Relaxed structures: Pt(001) on LaGaO3(120) (orthorhombic perovskite structure)

The metal film is strained to fit the substrate, and the learned potential PET-MAD placed it. DFT then relaxed the substrate's upper half and the film's two nearest planes, with the rest of the film rigid.

The substrate's slab alone (12 Ga, 12 La and 36 O atoms), relaxed in r2SCAN+rVV10:
60
Lattice="0 5.5075 0 -13.4281 0 0 0 0 28.3288" pbc="T T F"
O -12.5 0.548 5.5
O -5.732 4.667 5.713
La -1.047 5.444 6.384
La -7.69 0.042 6.486
Ga -11.152 5.505 6.522
Ga -4.421 0.019 6.577
O -3.196 1.364 6.61
O -7.574 2.325 6.558
O -0.87 3.146 6.55
O -9.814 4.277 6.776
O -10.318 1.453 7.332
O -3.433 4.195 7.437
Ga -2.248 2.703 7.809
Ga -8.956 2.759 7.796
La -12.398 2.671 7.899
La -5.59 2.873 7.903
O -5.589 0.497 8.012
O -12.283 5.054 8.016
O -1.051 1.226 8.467
O -7.623 4.105 8.588
O -8.114 1.268 8.983
O -1.228 4.042 9.093
O -3.394 2.343 9.405
O -10.064 3.145 9.445
La -10.095 0.018 9.54
Ga -6.723 0.019 9.611
La -3.258 5.47 9.649
Ga -0.018 5.489 9.59
O -12.252 1.498 10.022
O -5.337 4.251 10.165
O -5.845 1.477 10.593
O -12.374 4.234 10.674
La -7.938 2.719 11.008
Ga -11.184 2.722 11.07
Ga -4.468 2.786 11.057
La -1.101 2.768 11.103
O -1.134 0.39 11.2
O -7.813 5.094 11.24
O -9.958 1.287 11.552
O -3.091 4.045 11.648
O -3.534 1.383 12.095
O -10.137 3.969 12.204
O -12.339 2.252 12.639
O -5.585 3.28 12.659
La -5.589 0.137 12.783
La -12.227 5.384 12.817
Ga -8.942 5.47 12.836
Ga -2.234 0.005 12.852
O -7.762 1.461 13.213
O -0.919 4.157 13.289
O -1.34 1.48 13.944
O -10.295 0.418 14.114
Ga -0.025 2.746 14.115
Ga -6.753 2.782 14.074
O -7.981 4.128 14.053
O -3.599 5.072 14.102
La -3.467 2.8 14.173
La -10.11 2.705 14.266
O -5.447 1.88 14.914
O -12.11 3.495 15.02

The strained film alone (40 Pt atoms), relaxed in r2SCAN+rVV10:
40
Lattice="0 5.5075 0 -13.4281 0 0 0 0 28.3288" pbc="T T F"
Pt -6.028 0.49 16.445
Pt -6.016 3.242 16.449
Pt -8.482 1.858 16.74
Pt -3.559 1.861 16.747
Pt -8.483 4.613 16.741
Pt -3.573 4.616 16.734
Pt -11.368 1.858 16.802
Pt -0.688 1.851 16.802
Pt -11.363 4.612 16.801
Pt -0.684 4.606 16.803
Pt -10.01 0.483 18.723
Pt -2.044 0.48 18.721
Pt -10.011 3.236 18.721
Pt -2.046 3.235 18.722
Pt -12.742 0.481 18.766
Pt -7.347 0.483 18.801
Pt -4.707 0.473 18.797
Pt -12.742 3.235 18.766
Pt -7.349 3.237 18.8
Pt -4.711 3.228 18.805
Pt -11.4 1.858 20.773
Pt -8.714 1.858 20.773
Pt -6.029 1.858 20.773
Pt -3.343 1.858 20.773
Pt -0.658 1.858 20.773
Pt -11.4 4.612 20.773
Pt -8.714 4.612 20.773
Pt -6.029 4.612 20.773
Pt -3.343 4.612 20.773
Pt -0.658 4.612 20.773
Pt -12.743 0.482 22.736
Pt -10.057 0.482 22.736
Pt -7.372 0.482 22.736
Pt -4.686 0.482 22.736
Pt -2 0.482 22.736
Pt -12.743 3.235 22.736
Pt -10.057 3.235 22.736
Pt -7.372 3.235 22.736
Pt -4.686 3.235 22.736
Pt -2 3.235 22.736

The substrate's slab alone (12 Ga, 12 La and 36 O atoms), relaxed in r2SCAN+rVV10:
60
Lattice="0 5.5075 0 -13.4281 0 0 0 0 28.3288" pbc="T T F"
O -12.5 0.548 5.5
O -5.732 4.667 5.713
La -1.047 5.444 6.384
La -7.69 0.042 6.486
Ga -11.152 5.505 6.522
Ga -4.421 0.019 6.577
O -3.196 1.364 6.61
O -7.574 2.325 6.558
O -0.87 3.146 6.55
O -9.814 4.277 6.776
O -10.318 1.453 7.332
O -3.433 4.195 7.437
Ga -2.248 2.703 7.809
Ga -8.956 2.759 7.796
La -12.398 2.671 7.899
La -5.59 2.873 7.903
O -5.589 0.497 8.012
O -12.283 5.054 8.016
O -1.051 1.226 8.467
O -7.623 4.105 8.588
O -8.114 1.268 8.983
O -1.228 4.042 9.093
O -3.394 2.343 9.405
O -10.064 3.145 9.445
La -10.095 0.018 9.54
Ga -6.723 0.019 9.611
La -3.258 5.47 9.649
Ga -0.018 5.489 9.59
O -12.252 1.498 10.022
O -5.337 4.251 10.165
O -5.85 1.474 10.592
O -12.371 4.236 10.662
La -7.942 2.717 11.014
Ga -11.18 2.726 11.066
Ga -4.469 2.783 11.055
La -1.099 2.771 11.114
O -1.127 0.389 11.202
O -7.811 5.094 11.242
O -9.967 1.281 11.554
O -3.084 4.038 11.657
O -3.544 1.373 12.084
O -10.136 3.965 12.197
O -12.336 2.276 12.643
O -5.593 3.27 12.656
La -5.599 0.132 12.769
La -12.226 5.406 12.781
Ga -8.945 5.458 12.843
Ga -2.235 0.007 12.856
O -7.768 1.454 13.217
O -0.891 4.182 13.308
O -1.361 1.499 13.905
O -10.316 0.395 14.108
Ga -0.036 2.743 14.129
Ga -6.765 2.779 14.077
O -7.989 4.127 14.05
O -3.608 5.076 14.101
La -3.49 2.796 14.175
La -10.136 2.695 14.271
O -5.458 1.9 14.931
O -12.117 3.356 15.124

The strained film alone (40 Pt atoms), relaxed in r2SCAN+rVV10:
40
Lattice="0 5.5075 0 -13.4281 0 0 0 0 28.3288" pbc="T T F"
Pt -11.216 1.611 17.135
Pt -8.53 1.611 17.135
Pt -5.844 1.611 17.136
Pt -3.159 1.611 17.136
Pt -0.473 1.611 17.135
Pt -11.216 4.364 17.135
Pt -8.53 4.364 17.135
Pt -5.844 4.364 17.136
Pt -3.159 4.364 17.136
Pt -0.473 4.364 17.135
Pt -12.558 0.237 19.11
Pt -9.872 0.237 19.11
Pt -7.186 0.237 19.11
Pt -4.501 0.237 19.11
Pt -1.815 0.237 19.11
Pt -12.558 2.99 19.11
Pt -9.872 2.99 19.11
Pt -7.186 2.99 19.11
Pt -4.501 2.99 19.11
Pt -1.815 2.99 19.11
Pt -11.213 1.617 21.11
Pt -8.528 1.617 21.11
Pt -5.842 1.617 21.11
Pt -3.156 1.617 21.11
Pt -0.471 1.617 21.11
Pt -11.213 4.371 21.11
Pt -8.528 4.371 21.11
Pt -5.842 4.371 21.11
Pt -3.156 4.371 21.11
Pt -0.471 4.371 21.11
Pt -12.556 0.24 23.073
Pt -9.871 0.24 23.073
Pt -7.185 0.24 23.073
Pt -4.499 0.24 23.073
Pt -1.814 0.24 23.073
Pt -12.556 2.994 23.073
Pt -9.871 2.994 23.073
Pt -7.185 2.994 23.073
Pt -4.499 2.994 23.073
Pt -1.814 2.994 23.073
